Relaxed structures: Cmcm CaSO4(001) on Fm-3m CaF2(111)

3 cells of CaSO4(001) on 5 of CaF2(111), with [100] along [1-21]; the film is strained by +3.5% and −4.3% in the plane and −0.3% along its normal. The learned potential PET-MAD placed the film on the substrate, for up to three pairs of terminations. DFT then relaxed up to 6 Å on each side of the interface, with the rest of the substrate held and the rest of the film rigid, and the same atoms of each slab alone.

The strained slab of Cmcm CaSO4(001) alone (18 Ca, 72 O and 18 S atoms), relaxed in r2SCAN+rVV10:
108
Lattice="0 6.6465 0 -9.5934 -3.3233 0 0 0 33.6" pbc="T T F"
O -8.7 1.303 6.921
O -2.304 1.302 6.922
O -5.502 4.626 6.921
O -7.337 -0.849 8.039
O -4.138 0.128 8.039
O -4.139 2.475 8.039
O -7.335 3.451 8.04
O -0.94 3.451 8.04
O -0.941 5.798 8.039
S -6.419 -2.022 8.055
Ca -6.49 1.301 8.138
S -3.221 1.302 8.055
Ca -0.095 1.301 8.138
Ca -3.292 4.625 8.138
S -0.024 4.625 8.055
O -8.803 1.303 9.3
O -2.407 1.303 9.3
O -5.605 4.626 9.3
O -9.339 -2.022 10.394
O -6.142 1.301 10.394
O -2.944 4.625 10.394
S -8.462 -2.02 11.583
O -7.573 -0.84 11.586
O -4.372 0.124 11.585
Ca -8.482 1.305 11.581
S -5.264 1.303 11.583
Ca -2.087 1.305 11.582
O -4.375 2.483 11.586
O -7.57 3.448 11.585
O -1.174 3.448 11.586
Ca -5.284 4.628 11.582
S -2.066 4.627 11.583
O -1.177 5.807 11.585
O -9.348 -2.022 12.762
O -6.15 1.301 12.762
O -2.952 4.624 12.762
O -8.815 1.316 13.887
O -2.419 1.316 13.887
O -5.617 4.639 13.887
S -6.51 -1.995 15.062
O -7.411 -0.82 15.063
O -4.211 0.161 15.059
Ca -6.514 1.331 15.062
S -3.313 1.328 15.062
Ca -0.119 1.331 15.062
O -4.213 2.503 15.063
O -7.409 3.484 15.059
O -1.013 3.484 15.059
Ca -3.317 4.654 15.062
S -0.115 4.651 15.062
O -1.016 5.826 15.063
O -8.814 1.319 16.236
O -2.418 1.319 16.236
O -5.616 4.642 16.236
O -9.348 -2.025 17.362
O -6.15 1.298 17.362
O -2.952 4.621 17.362
S -8.454 -2.034 18.537
O -7.555 -0.867 18.537
O -4.357 0.113 18.538
Ca -8.451 1.285 18.537
S -5.256 1.289 18.537
Ca -2.056 1.285 18.537
O -4.357 2.456 18.537
O -7.555 3.436 18.538
O -1.159 3.436 18.538
Ca -5.254 4.608 18.537
S -2.058 4.612 18.537
O -1.159 5.779 18.537
O -9.348 -2.022 19.712
O -6.15 1.301 19.712
O -2.952 4.624 19.712
O -8.815 1.316 20.837
O -2.419 1.316 20.837
O -5.617 4.639 20.837
S -6.506 -2.011 22.015
O -7.399 -0.835 22.009
O -4.195 0.132 22.01
Ca -6.492 1.311 22.021
S -3.308 1.312 22.015
Ca -0.097 1.311 22.021
O -4.201 2.488 22.009
O -7.393 3.456 22.01
O -0.998 3.456 22.01
Ca -3.294 4.634 22.021
S -0.111 4.635 22.015
O -1.003 5.812 22.009
O -8.829 1.315 23.206
O -2.434 1.315 23.206
O -5.632 4.638 23.206
O -9.35 -2.019 24.299
O -6.152 1.304 24.299
O -2.954 4.628 24.299
S -8.539 -2.018 25.547
Ca -8.471 1.306 25.465
S -5.341 1.305 25.547
Ca -2.075 1.306 25.465
Ca -5.273 4.629 25.465
S -2.143 4.628 25.547
O -7.625 -0.845 25.567
O -4.424 0.133 25.566
O -4.427 2.478 25.567
O -7.622 3.457 25.566
O -1.226 3.457 25.566
O -1.229 5.802 25.567
O -9.461 -2.02 26.677
O -6.263 1.303 26.677
O -3.065 4.626 26.677
